Relaxed structures from a DFT study of an adatom of Au on free-standing monolayer MoS2 (2H) under 2% biaxial tension

They can include metastable forms and reference structures, such as a clean host or a free molecule. Learned potentials proposed many of the starting structures, and made any amorphous part.

A slab (AuMo36S72, charge +2, net moment 1 μB), relaxed in r2SCAN+rVV10:
109
Lattice="19.4144 0 0 -9.7072 16.8134 0 0 0 19" pbc="T T F"
S 0.008 1.874 6.895
S 3.238 1.869 6.895
S 6.471 1.869 6.89
S 9.707 1.869 6.889
S 12.941 1.869 6.894
S 16.171 1.875 6.893
S -1.618 4.665 6.894
S 1.621 4.671 6.892
S 4.855 4.669 6.89
S 8.089 4.669 6.888
S 11.323 4.669 6.889
S 14.558 4.67 6.891
S -3.237 7.47 6.889
S 0.001 7.47 6.89
S 3.237 7.471 6.889
S 6.472 7.471 6.888
S 9.705 7.471 6.888
S 12.941 7.471 6.888
S -4.856 10.275 6.889
S -1.618 10.274 6.889
S 1.62 10.275 6.889
S 4.854 10.272 6.89
S 8.089 10.272 6.893
S 11.324 10.272 6.89
S -6.475 13.079 6.893
S -3.237 13.079 6.889
S 0.002 13.079 6.889
S 3.239 13.079 6.892
S 6.47 13.067 6.892
S 9.709 13.067 6.893
S -8.081 15.882 6.894
S -4.852 15.881 6.892
S -1.618 15.881 6.889
S 1.616 15.881 6.89
S 4.845 15.882 6.894
S 8.09 15.879 6.928
Mo 0.033 0.019 8.438
Mo 3.243 0.001 8.432
Mo 6.473 0.002 8.425
Mo 9.706 0.002 8.424
Mo 12.935 0 8.431
Mo 16.146 0.02 8.436
Mo -1.618 2.8 8.432
Mo 1.623 2.809 8.433
Mo 4.857 2.804 8.427
Mo 8.089 2.803 8.424
Mo 11.321 2.804 8.426
Mo 14.556 2.808 8.431
Mo 0.002 5.603 8.426
Mo 3.239 5.605 8.425
Mo 6.472 5.603 8.423
Mo 9.706 5.603 8.423
Mo 12.939 5.604 8.424
Mo 16.177 5.603 8.425
Mo -1.618 8.405 8.422
Mo 1.619 8.406 8.423
Mo 4.855 8.404 8.424
Mo 8.089 8.402 8.425
Mo 11.323 8.403 8.424
Mo 14.558 8.405 8.423
Mo -3.237 11.209 8.422
Mo 0.001 11.209 8.422
Mo 3.237 11.208 8.425
Mo 6.468 11.202 8.43
Mo 9.711 11.2 8.431
Mo 12.94 11.207 8.425
Mo -8.091 14.012 8.431
Mo -4.853 14.013 8.425
Mo -1.618 14.013 8.423
Mo 1.618 14.013 8.425
Mo 4.855 14.011 8.43
Mo 8.089 13.972 8.435
S 8.089 15.877 9.895
S 0.01 1.882 9.97
S 3.244 1.872 9.965
S 6.474 1.869 9.96
S 9.704 1.869 9.959
S 12.934 1.872 9.964
S 16.168 1.881 9.969
S -1.618 4.672 9.962
S 1.622 4.678 9.963
S 4.857 4.672 9.96
S 8.089 4.67 9.958
S 11.322 4.671 9.959
S 14.556 4.677 9.962
S -3.237 7.472 9.957
S 0 7.473 9.957
S 3.237 7.473 9.958
S 6.471 7.469 9.959
S 9.706 7.469 9.959
S 12.941 7.472 9.958
S -4.854 10.274 9.957
S -1.618 10.275 9.955
S 1.618 10.275 9.957
S 4.849 10.268 9.961
S 8.089 10.265 9.963
S 11.329 10.267 9.962
S -6.47 13.076 9.961
S -3.235 13.077 9.957
S 0 13.077 9.957
S 3.234 13.076 9.96
S 6.465 13.061 9.967
S 9.713 13.061 9.968
S -8.072 15.88 9.97
S -4.845 15.878 9.962
S -1.618 15.879 9.958
S 1.61 15.878 9.962
S 4.838 15.881 9.967
Au 8.089 15.872 12.112

A slab (AuMo36S72, charge +1), relaxed in r2SCAN+rVV10:
109
Lattice="19.4144 0 0 -9.7072 16.8134 0 0 0 19" pbc="T T F"
S 0.008 1.88 6.898
S 3.241 1.87 6.903
S 6.474 1.87 6.899
S 9.706 1.87 6.9
S 12.939 1.87 6.905
S 16.17 1.879 6.899
S -1.618 4.671 6.902
S 1.622 4.675 6.9
S 4.857 4.671 6.899
S 8.09 4.671 6.9
S 11.323 4.671 6.901
S 14.557 4.674 6.902
S -3.236 7.473 6.899
S 0.001 7.473 6.899
S 3.238 7.472 6.9
S 6.473 7.471 6.901
S 9.706 7.47 6.901
S 12.942 7.472 6.901
S -4.854 10.274 6.9
S -1.618 10.275 6.899
S 1.619 10.274 6.9
S 4.853 10.27 6.903
S 8.09 10.27 6.907
S 11.326 10.27 6.903
S -6.471 13.076 6.903
S -3.235 13.077 6.899
S 0 13.077 6.899
S 3.236 13.076 6.904
S 6.466 13.064 6.901
S 9.713 13.064 6.901
S -8.075 15.88 6.898
S -4.848 15.88 6.901
S -1.617 15.88 6.899
S 1.613 15.88 6.902
S 4.84 15.88 6.9
S 8.089 15.878 6.921
Mo 0.033 0.019 8.436
Mo 3.245 -0.001 8.44
Mo 6.475 0.002 8.436
Mo 9.705 0.002 8.437
Mo 12.934 -0.001 8.442
Mo 16.147 0.019 8.439
Mo -1.618 2.803 8.439
Mo 1.622 2.81 8.44
Mo 4.858 2.804 8.438
Mo 8.09 2.803 8.437
Mo 11.321 2.804 8.439
Mo 14.557 2.81 8.442
Mo -3.237 5.606 8.437
Mo 0.002 5.606 8.437
Mo 3.239 5.606 8.437
Mo 6.473 5.604 8.437
Mo 9.706 5.604 8.438
Mo 12.94 5.606 8.438
Mo -4.854 8.406 8.437
Mo -1.618 8.406 8.435
Mo 1.619 8.406 8.436
Mo 4.854 8.403 8.438
Mo 8.09 8.402 8.441
Mo 11.325 8.403 8.439
Mo -6.471 11.206 8.439
Mo -3.236 11.209 8.436
Mo 0 11.209 8.436
Mo 3.235 11.206 8.439
Mo 6.467 11.201 8.444
Mo 9.713 11.201 8.444
Mo -8.088 14.011 8.44
Mo -4.851 14.012 8.437
Mo -1.618 14.012 8.436
Mo 1.616 14.012 8.438
Mo 4.853 14.011 8.441
Mo 8.09 13.974 8.44
S 8.091 15.881 9.882
S 0.01 1.88 9.974
S 3.244 1.872 9.974
S 6.474 1.869 9.974
S 9.704 1.869 9.975
S 12.935 1.872 9.976
S 16.17 1.88 9.975
S -1.617 4.674 9.973
S 1.622 4.679 9.974
S 4.856 4.672 9.974
S 8.089 4.67 9.974
S 11.323 4.672 9.976
S 14.557 4.679 9.975
S -3.235 7.474 9.973
S 0 7.474 9.973
S 3.236 7.472 9.974
S 6.471 7.469 9.976
S 9.708 7.469 9.976
S 12.943 7.472 9.975
S -4.851 10.274 9.974
S -1.618 10.275 9.972
S 1.616 10.273 9.973
S 4.848 10.267 9.977
S 8.09 10.266 9.978
S 11.331 10.267 9.977
S -6.467 13.075 9.974
S -3.234 13.076 9.973
S -0.002 13.076 9.973
S 3.232 13.075 9.975
S 6.466 13.064 9.977
S 9.714 13.064 9.976
S -8.075 15.882 9.974
S -4.844 15.879 9.974
S -1.618 15.879 9.973
S 1.608 15.878 9.975
S 4.839 15.881 9.975
Au 8.113 15.896 12.102

A slab (AuMo36S72, charge +1), relaxed in r2SCAN+rVV10:
109
Lattice="19.4144 0 0 -9.7072 16.8134 0 0 0 19" pbc="T T F"
S -3.235 13.077 7.05
S -8.08 15.872 7.044
S 0.012 1.884 7.066
S 3.241 1.877 7.061
S 6.474 1.871 7.054
S 9.707 1.87 7.053
S 12.94 1.87 7.057
S 16.168 1.874 7.056
S -1.619 4.677 7.057
S 1.627 4.672 7.064
S 4.857 4.673 7.059
S 8.09 4.672 7.054
S 11.323 4.671 7.054
S 14.557 4.672 7.057
S -3.237 7.474 7.054
S 0.002 7.471 7.057
S 3.239 7.473 7.057
S 6.474 7.471 7.056
S 9.706 7.471 7.054
S 12.941 7.472 7.053
S -4.855 10.273 7.051
S -1.617 10.274 7.051
S 1.62 10.274 7.054
S 4.855 10.272 7.058
S 8.089 10.271 7.059
S 11.323 10.271 7.054
S -6.472 13.074 7.052
S 0.001 13.077 7.052
S 3.238 13.076 7.057
S 6.474 13.069 7.064
S 9.702 13.068 7.061
S -4.852 15.881 7.052
S -1.617 15.88 7.051
S 1.617 15.879 7.054
S 4.848 15.877 7.058
S 8.082 15.861 7.065
Mo 3.238 -0.001 8.59
Mo 6.474 0.001 8.589
Mo 9.706 0.001 8.589
Mo 12.939 -0.001 8.593
Mo 16.168 0.004 8.594
Mo 1.64 2.815 8.611
Mo 4.862 2.804 8.596
Mo 8.091 2.803 8.591
Mo 11.322 2.804 8.592
Mo 14.552 2.807 8.598
Mo 17.786 2.811 8.593
Mo -3.237 5.609 8.593
Mo 0.001 5.606 8.596
Mo 3.242 5.61 8.598
Mo 6.475 5.605 8.594
Mo 9.707 5.604 8.592
Mo 12.94 5.606 8.592
Mo -4.855 8.407 8.589
Mo -1.618 8.408 8.59
Mo 1.62 8.407 8.593
Mo 4.856 8.405 8.594
Mo 8.09 8.403 8.594
Mo 11.325 8.404 8.591
Mo -6.472 11.206 8.589
Mo -3.236 11.209 8.587
Mo 0 11.209 8.589
Mo 3.236 11.207 8.593
Mo 6.47 11.201 8.598
Mo 9.71 11.201 8.596
Mo -8.087 14.009 8.59
Mo -4.853 14.01 8.586
Mo -1.618 14.011 8.587
Mo 1.617 14.011 8.59
Mo 4.852 14.009 8.597
Mo 8.088 13.987 8.611
Mo -9.697 16.806 8.569
S -0.014 1.866 10.11
S 3.255 1.864 10.131
S 6.48 1.866 10.128
S 9.706 1.868 10.127
S 12.933 1.868 10.129
S 16.174 1.872 10.123
S -1.623 4.68 10.13
S 1.626 4.688 10.134
S 4.862 4.674 10.133
S 8.092 4.67 10.129
S 11.323 4.671 10.129
S 14.556 4.679 10.129
S -3.238 7.478 10.127
S -0.001 7.477 10.129
S 3.239 7.479 10.131
S 6.474 7.471 10.131
S 9.709 7.47 10.129
S 12.942 7.474 10.127
S -4.853 10.275 10.125
S -1.619 10.277 10.125
S 1.616 10.276 10.128
S 4.85 10.27 10.131
S 8.091 10.266 10.133
S 11.33 10.268 10.128
S -6.467 13.074 10.124
S -3.235 13.077 10.123
S -0.002 13.077 10.125
S 3.231 13.075 10.129
S 6.46 13.061 10.135
S 9.72 13.062 10.131
S -8.087 15.877 10.119
S -4.849 15.877 10.124
S -1.618 15.878 10.125
S 1.612 15.878 10.127
S 4.844 15.879 10.13
S 8.085 15.892 10.115
Au 18.43 0.595 11.956

A slab (AuMo36S72, charge +1), relaxed in r2SCAN+rVV10:
109
Lattice="19.4144 0 0 -9.7072 16.8134 0 0 0 19" pbc="T T F"
S 0.001 1.871 7.189
S 3.246 1.871 7.167
S 6.476 1.869 7.161
S 9.708 1.869 7.158
S 12.94 1.871 7.161
S 16.171 1.873 7.168
S -1.623 4.672 7.163
S 1.624 4.672 7.162
S 4.86 4.67 7.159
S 8.093 4.67 7.157
S 11.324 4.671 7.158
S 14.556 4.672 7.161
S -3.238 7.474 7.158
S 0 7.472 7.158
S 3.238 7.474 7.155
S 6.475 7.471 7.155
S 9.708 7.469 7.157
S 12.941 7.471 7.158
S -4.854 10.273 7.16
S -1.619 10.276 7.159
S 1.617 10.275 7.157
S 4.853 10.273 7.156
S 8.091 10.27 7.16
S 11.324 10.27 7.162
S -6.472 13.072 7.167
S -3.237 13.077 7.163
S 0 13.077 7.159
S 3.236 13.078 7.16
S 6.473 13.072 7.163
S 9.708 13.067 7.169
S -8.087 15.876 7.192
S -4.85 15.881 7.167
S -1.616 15.879 7.16
S 1.617 15.88 7.159
S 4.852 15.883 7.165
S 8.088 15.877 7.189
Mo 0 0 8.708
Mo 3.255 0.007 8.714
Mo 6.479 0.001 8.699
Mo 9.708 0.001 8.695
Mo 12.937 0.001 8.698
Mo 16.161 0.007 8.711
Mo 1.635 2.816 8.71
Mo 4.863 2.806 8.702
Mo 8.093 2.804 8.696
Mo 11.323 2.804 8.696
Mo 14.553 2.807 8.703
Mo 17.781 2.816 8.711
Mo -3.24 5.61 8.697
Mo 0.001 5.607 8.697
Mo 3.242 5.61 8.694
Mo 6.476 5.605 8.694
Mo 9.708 5.603 8.695
Mo 12.939 5.606 8.696
Mo -1.619 8.407 8.695
Mo 1.619 8.407 8.693
Mo 4.856 8.405 8.692
Mo 8.09 8.402 8.695
Mo 11.324 8.402 8.696
Mo 14.559 8.405 8.695
Mo -3.236 11.207 8.697
Mo 0 11.209 8.695
Mo 3.236 11.208 8.694
Mo 6.469 11.201 8.696
Mo 9.707 11.198 8.704
Mo 12.945 11.201 8.7
Mo -4.852 14.009 8.702
Mo -1.617 14.011 8.697
Mo 1.617 14.011 8.696
Mo 4.852 14.01 8.699
Mo 8.085 13.991 8.711
Mo 11.329 13.99 8.714
S 0.002 1.93 10.247
S 3.252 1.878 10.239
S 6.482 1.87 10.235
S 9.708 1.869 10.233
S 12.934 1.87 10.235
S 16.164 1.878 10.239
S -1.626 4.691 10.236
S 1.629 4.691 10.235
S 4.862 4.679 10.232
S 8.092 4.671 10.232
S 11.323 4.671 10.233
S 14.554 4.678 10.235
S -3.238 7.477 10.232
S 0.001 7.476 10.231
S 3.239 7.477 10.229
S 6.473 7.471 10.23
S 9.707 7.468 10.232
S 12.942 7.471 10.233
S -4.851 10.269 10.234
S -1.617 10.274 10.232
S 1.618 10.274 10.231
S 4.851 10.269 10.23
S 8.085 10.263 10.234
S 11.327 10.263 10.236
S -6.459 13.058 10.241
S -3.232 13.074 10.236
S 0.001 13.076 10.233
S 3.233 13.074 10.233
S 6.459 13.058 10.237
S 9.706 13.058 10.24
S 8.038 15.848 10.249
S -4.831 15.877 10.24
S -1.611 15.879 10.234
S 1.614 15.879 10.233
S 4.833 15.877 10.237
S -8.038 15.848 10.25
Au 0.011 0.005 11.845

A slab (AuMo36S72, net moment 1 μB), relaxed in r2SCAN+rVV10:
109
Lattice="19.4144 0 0 -9.7072 16.8134 0 0 0 19" pbc="T T F"
S -0.002 1.872 6.832
S 3.24 1.871 6.834
S 6.474 1.867 6.838
S 9.708 1.866 6.838
S 12.943 1.868 6.836
S 16.178 1.869 6.835
S -1.618 4.673 6.834
S 1.619 4.669 6.836
S 4.856 4.671 6.835
S 8.091 4.669 6.836
S 11.326 4.669 6.836
S 14.561 4.671 6.836
S -3.235 7.474 6.837
S 0 7.473 6.836
S 3.237 7.472 6.835
S 6.473 7.472 6.835
S 9.708 7.471 6.836
S 12.944 7.473 6.837
S -4.853 10.275 6.839
S -1.619 10.276 6.839
S 1.618 10.275 6.836
S 4.854 10.275 6.836
S 8.09 10.273 6.836
S 11.326 10.273 6.839
S -6.469 13.073 6.838
S -3.237 13.078 6.842
S -0.001 13.077 6.839
S 3.236 13.077 6.837
S 6.473 13.077 6.837
S 9.707 13.072 6.835
S -8.089 15.878 6.833
S -4.849 15.878 6.838
S -1.617 15.878 6.841
S 1.618 15.878 6.838
S 4.852 15.879 6.836
S 8.085 15.879 6.833
Mo 3.242 0.004 8.368
Mo 6.474 0 8.376
Mo 9.708 -0.001 8.376
Mo 12.943 0 8.373
Mo 16.177 0.001 8.371
Mo 19.407 0.005 8.365
Mo -1.619 2.806 8.37
Mo 1.619 2.8 8.372
Mo 4.856 2.804 8.372
Mo 8.091 2.801 8.374
Mo 11.326 2.802 8.373
Mo 14.561 2.803 8.372
Mo -3.235 5.605 8.372
Mo 0.001 5.604 8.371
Mo 3.238 5.604 8.372
Mo 6.473 5.604 8.372
Mo 9.708 5.603 8.372
Mo 12.944 5.604 8.372
Mo -4.853 8.406 8.374
Mo -1.617 8.407 8.373
Mo 1.619 8.406 8.372
Mo 4.855 8.406 8.371
Mo 8.09 8.405 8.372
Mo 11.326 8.405 8.373
Mo -6.471 11.206 8.376
Mo -3.236 11.209 8.377
Mo 0.001 11.209 8.374
Mo 3.236 11.209 8.372
Mo 6.473 11.208 8.372
Mo 9.706 11.205 8.373
Mo -4.856 14.011 8.378
Mo -1.618 14.011 8.378
Mo 1.618 14.01 8.375
Mo 4.854 14.011 8.373
Mo 8.091 14.012 8.373
Mo 11.325 14.003 8.369
S -0.002 1.87 9.909
S 3.239 1.869 9.911
S 6.473 1.869 9.911
S 9.709 1.868 9.911
S 12.944 1.868 9.909
S 16.179 1.87 9.907
S -1.617 4.672 9.908
S 1.619 4.669 9.907
S 4.855 4.672 9.909
S 8.091 4.67 9.909
S 11.326 4.67 9.909
S 14.562 4.671 9.908
S -3.234 7.472 9.909
S 0.002 7.472 9.908
S 3.237 7.472 9.907
S 6.472 7.472 9.908
S 9.707 7.471 9.909
S 12.943 7.471 9.91
S -4.853 10.273 9.913
S -1.617 10.274 9.911
S 1.619 10.274 9.909
S 4.854 10.274 9.908
S 8.088 10.272 9.909
S 11.324 10.272 9.911
S -6.473 13.075 9.915
S -3.237 13.078 9.913
S 0.001 13.076 9.912
S 3.237 13.076 9.909
S 6.473 13.077 9.908
S 9.706 13.074 9.911
S -8.091 15.884 9.878
S -4.854 15.881 9.915
S -1.616 15.879 9.913
S 1.62 15.879 9.911
S 4.854 15.879 9.909
S 8.087 15.882 9.91
Au -8.062 16.058 12.168

A slab (AuMo36S72, net moment 1 μB), relaxed in r2SCAN+rVV10:
109
Lattice="19.4144 0 0 -9.7072 16.8134 0 0 0 19" pbc="T T F"
S 8.086 15.875 6.85
S 0.001 1.868 6.853
S 3.24 1.87 6.852
S 6.474 1.868 6.854
S 9.707 1.867 6.854
S 12.941 1.867 6.853
S 16.174 1.868 6.851
S -1.62 4.673 6.851
S 1.622 4.673 6.851
S 4.856 4.671 6.854
S 8.09 4.67 6.854
S 11.325 4.67 6.854
S 14.56 4.671 6.853
S -3.236 7.474 6.854
S 0 7.472 6.855
S 3.237 7.475 6.853
S 6.472 7.473 6.854
S 9.708 7.473 6.854
S 12.943 7.473 6.854
S -4.853 10.275 6.854
S -1.618 10.275 6.855
S 1.618 10.275 6.855
S 4.853 10.275 6.854
S 8.089 10.274 6.853
S 11.326 10.274 6.854
S -6.471 13.076 6.854
S -3.236 13.077 6.855
S 0 13.077 6.855
S 3.235 13.077 6.855
S 6.469 13.075 6.853
S 9.708 13.075 6.853
S -8.087 15.875 6.851
S -4.854 15.88 6.855
S -1.618 15.879 6.855
S 1.618 15.879 6.855
S 4.854 15.879 6.856
Mo 3.234 0.001 8.39
Mo 6.472 0 8.391
Mo 9.707 0 8.391
Mo 12.943 0 8.391
Mo 16.18 0 8.391
Mo 1.626 2.807 8.384
Mo 4.858 2.803 8.389
Mo 8.09 2.802 8.39
Mo 11.325 2.802 8.39
Mo 14.557 2.802 8.388
Mo 17.789 2.805 8.385
Mo -3.237 5.606 8.39
Mo 0.001 5.603 8.39
Mo 3.238 5.607 8.389
Mo 6.473 5.605 8.39
Mo 9.708 5.604 8.39
Mo 12.942 5.605 8.39
Mo -4.854 8.407 8.39
Mo -1.618 8.407 8.39
Mo 1.618 8.407 8.39
Mo 4.854 8.407 8.39
Mo 8.09 8.407 8.39
Mo 11.325 8.407 8.39
Mo -6.471 11.208 8.39
Mo -3.236 11.209 8.391
Mo 0 11.209 8.391
Mo 3.236 11.209 8.391
Mo 6.471 11.208 8.39
Mo 9.707 11.208 8.389
Mo -8.089 14.009 8.389
Mo -4.854 14.011 8.391
Mo -1.618 14.011 8.391
Mo 1.618 14.011 8.392
Mo 4.854 14.011 8.391
Mo 8.088 14.008 8.387
Mo 9.706 16.805 8.384
S -0.011 1.861 9.902
S 3.24 1.869 9.927
S 6.473 1.868 9.927
S 9.708 1.868 9.927
S 12.942 1.868 9.927
S 16.176 1.87 9.927
S -1.619 4.671 9.927
S 1.621 4.674 9.927
S 4.856 4.671 9.925
S 8.09 4.671 9.926
S 11.325 4.671 9.926
S 14.559 4.67 9.926
S -3.236 7.473 9.926
S 0 7.471 9.926
S 3.237 7.474 9.927
S 6.472 7.473 9.926
S 9.708 7.473 9.926
S 12.943 7.473 9.926
S -4.854 10.275 9.927
S -1.618 10.274 9.927
S 1.618 10.274 9.927
S 4.854 10.275 9.927
S 8.09 10.275 9.926
S 11.325 10.274 9.926
S -6.472 13.076 9.927
S -3.236 13.077 9.927
S 0 13.077 9.928
S 3.236 13.077 9.927
S 6.471 13.076 9.926
S 9.706 13.076 9.925
S -8.091 15.877 9.927
S -4.855 15.88 9.926
S -1.618 15.879 9.928
S 1.618 15.879 9.928
S 4.855 15.879 9.928
S 8.09 15.876 9.927
Au -0.447 1.568 12.15

A slab (AuMo36S72, net moment 1 μB), relaxed in r2SCAN+rVV10:
109
Lattice="19.4144 0 0 -9.7072 16.8134 0 0 0 19" pbc="T T F"
S -0.011 1.858 6.828
S 3.23 1.859 6.83
S 6.463 1.857 6.833
S 9.696 1.857 6.834
S 12.93 1.857 6.834
S 16.163 1.858 6.83
S -1.632 4.664 6.83
S 1.61 4.664 6.83
S 4.845 4.661 6.833
S 8.079 4.66 6.834
S 11.314 4.66 6.834
S 14.548 4.661 6.833
S -3.247 7.464 6.833
S -0.011 7.462 6.834
S 3.226 7.464 6.833
S 6.461 7.463 6.834
S 9.696 7.462 6.834
S 12.932 7.463 6.834
S -4.864 10.265 6.834
S -1.629 10.264 6.834
S 1.607 10.265 6.835
S 4.842 10.265 6.834
S 8.078 10.264 6.834
S 11.314 10.264 6.834
S -6.481 13.065 6.834
S -3.246 13.067 6.835
S -0.011 13.067 6.835
S 3.225 13.067 6.835
S 6.459 13.065 6.834
S 9.696 13.064 6.834
S -8.098 15.864 6.83
S -4.865 15.869 6.834
S -1.629 15.869 6.835
S 1.607 15.869 6.835
S 4.843 15.869 6.835
S 8.077 15.864 6.83
Mo 1.614 2.796 8.362
Mo 4.846 2.792 8.369
Mo 8.079 2.792 8.37
Mo 11.314 2.792 8.37
Mo 14.547 2.792 8.369
Mo 17.779 2.796 8.362
Mo -0.011 5.592 8.369
Mo 3.227 5.596 8.369
Mo 6.462 5.595 8.37
Mo 9.696 5.594 8.37
Mo 12.931 5.595 8.37
Mo 16.166 5.596 8.369
Mo -1.629 8.396 8.37
Mo 1.607 8.396 8.37
Mo 4.843 8.397 8.37
Mo 8.079 8.396 8.37
Mo 11.314 8.396 8.37
Mo 14.55 8.397 8.37
Mo -3.247 11.198 8.371
Mo -0.011 11.198 8.371
Mo 3.225 11.198 8.371
Mo 6.46 11.198 8.37
Mo 9.696 11.197 8.37
Mo 12.932 11.198 8.37
Mo -4.865 14 8.37
Mo -1.629 14.001 8.371
Mo 1.607 14.001 8.371
Mo 4.843 14 8.371
Mo 8.077 13.998 8.369
Mo 11.315 13.998 8.369
Mo -6.484 16.804 8.369
Mo -3.247 16.803 8.37
Mo -0.011 16.803 8.371
Mo 3.225 16.803 8.371
Mo 6.462 16.804 8.369
Mo 9.696 16.795 8.362
S -0.012 1.857 9.873
S 3.227 1.859 9.906
S 6.462 1.858 9.907
S 9.696 1.858 9.907
S 12.931 1.858 9.907
S 16.166 1.859 9.906
S -1.631 4.661 9.906
S 1.609 4.661 9.906
S 4.844 4.661 9.906
S 8.079 4.66 9.907
S 11.314 4.66 9.907
S 14.549 4.661 9.906
S -3.247 7.463 9.907
S -0.011 7.46 9.906
S 3.225 7.463 9.907
S 6.461 7.462 9.907
S 9.696 7.462 9.906
S 12.932 7.462 9.907
S -4.864 10.264 9.907
S -1.629 10.264 9.907
S 1.607 10.264 9.907
S 4.843 10.264 9.907
S 8.079 10.264 9.907
S 11.314 10.264 9.907
S -6.482 13.066 9.907
S -3.247 13.067 9.907
S -0.011 13.067 9.907
S 3.225 13.067 9.907
S 6.46 13.066 9.907
S 9.696 13.065 9.906
S -8.101 15.867 9.906
S -4.866 15.87 9.906
S -1.629 15.869 9.907
S 1.607 15.869 9.907
S 4.844 15.87 9.906
S 8.079 15.866 9.906
Au -0.065 1.851 12.172

A slab (AuMo36S72, charge +1), relaxed in HSE06:
109
Lattice="19.28 0 0 -9.64 16.697 0 0 0 19" pbc="T T F"
S 0.008 1.862 6.883
S 3.217 1.857 6.881
S 6.428 1.857 6.874
S 9.639 1.857 6.874
S 12.851 1.857 6.881
S 16.059 1.862 6.883
S -1.606 4.636 6.88
S 1.61 4.641 6.877
S 4.822 4.638 6.874
S 8.034 4.638 6.873
S 11.245 4.638 6.874
S 14.458 4.641 6.877
S -3.213 7.42 6.874
S 0.001 7.42 6.874
S 3.215 7.42 6.874
S 6.428 7.419 6.874
S 9.639 7.419 6.874
S 12.853 7.42 6.874
S -4.82 10.204 6.873
S -1.606 10.204 6.873
S 1.608 10.204 6.873
S 4.82 10.2 6.877
S 8.034 10.201 6.881
S 11.248 10.2 6.877
S -6.428 12.988 6.88
S -3.213 12.988 6.873
S 0.001 12.988 6.873
S 3.215 12.988 6.88
S 6.425 12.977 6.883
S 9.642 12.977 6.883
S -8.023 15.773 6.883
S -4.816 15.771 6.877
S -1.606 15.771 6.874
S 1.604 15.771 6.877
S 4.811 15.773 6.883
S 8.033 15.769 6.916
Mo 0.031 0.018 8.419
Mo 3.223 0 8.412
Mo 6.43 0.002 8.404
Mo 9.638 0.002 8.404
Mo 12.844 0 8.412
Mo 16.036 0.018 8.419
Mo -1.606 2.784 8.412
Mo 1.612 2.791 8.412
Mo 4.824 2.785 8.406
Mo 8.034 2.784 8.403
Mo 11.243 2.785 8.406
Mo 14.456 2.791 8.412
Mo -3.215 5.568 8.405
Mo 0.002 5.568 8.405
Mo 3.217 5.567 8.404
Mo 6.428 5.565 8.403
Mo 9.64 5.565 8.403
Mo 12.851 5.567 8.404
Mo -4.82 8.348 8.402
Mo -1.606 8.348 8.402
Mo 1.608 8.348 8.402
Mo 4.821 8.345 8.404
Mo 8.034 8.344 8.406
Mo 11.247 8.345 8.404
Mo -6.426 11.129 8.405
Mo -3.213 11.132 8.402
Mo 0.001 11.132 8.402
Mo 3.213 11.129 8.405
Mo 6.422 11.123 8.411
Mo 9.645 11.123 8.412
Mo -8.032 13.914 8.412
Mo -4.817 13.915 8.405
Mo -1.606 13.915 8.402
Mo 1.605 13.915 8.405
Mo 4.819 13.914 8.412
Mo 8.034 13.879 8.419
S 0.011 1.872 9.94
S 3.223 1.861 9.937
S 6.431 1.857 9.933
S 9.637 1.857 9.933
S 12.844 1.861 9.937
S 16.056 1.873 9.941
S -1.606 4.645 9.935
S 1.612 4.649 9.935
S 4.824 4.641 9.933
S 8.034 4.638 9.932
S 11.244 4.641 9.933
S 14.456 4.649 9.935
S -3.213 7.424 9.932
S 0.001 7.424 9.932
S 3.214 7.421 9.932
S 6.427 7.417 9.933
S 9.641 7.417 9.933
S 12.854 7.421 9.932
S -4.817 10.203 9.932
S -1.606 10.204 9.93
S 1.605 10.202 9.932
S 4.814 10.195 9.935
S 8.034 10.193 9.937
S 11.254 10.195 9.935
S -6.42 12.983 9.935
S -3.21 12.985 9.932
S -0.002 12.985 9.932
S 3.208 12.983 9.935
S 6.417 12.968 9.94
S 9.65 12.969 9.94
S -8.013 15.77 9.94
S -4.808 15.768 9.935
S -1.606 15.769 9.932
S 1.596 15.768 9.935
S 4.799 15.77 9.94
S 8.034 15.77 9.877
Au 8.036 15.772 12.127
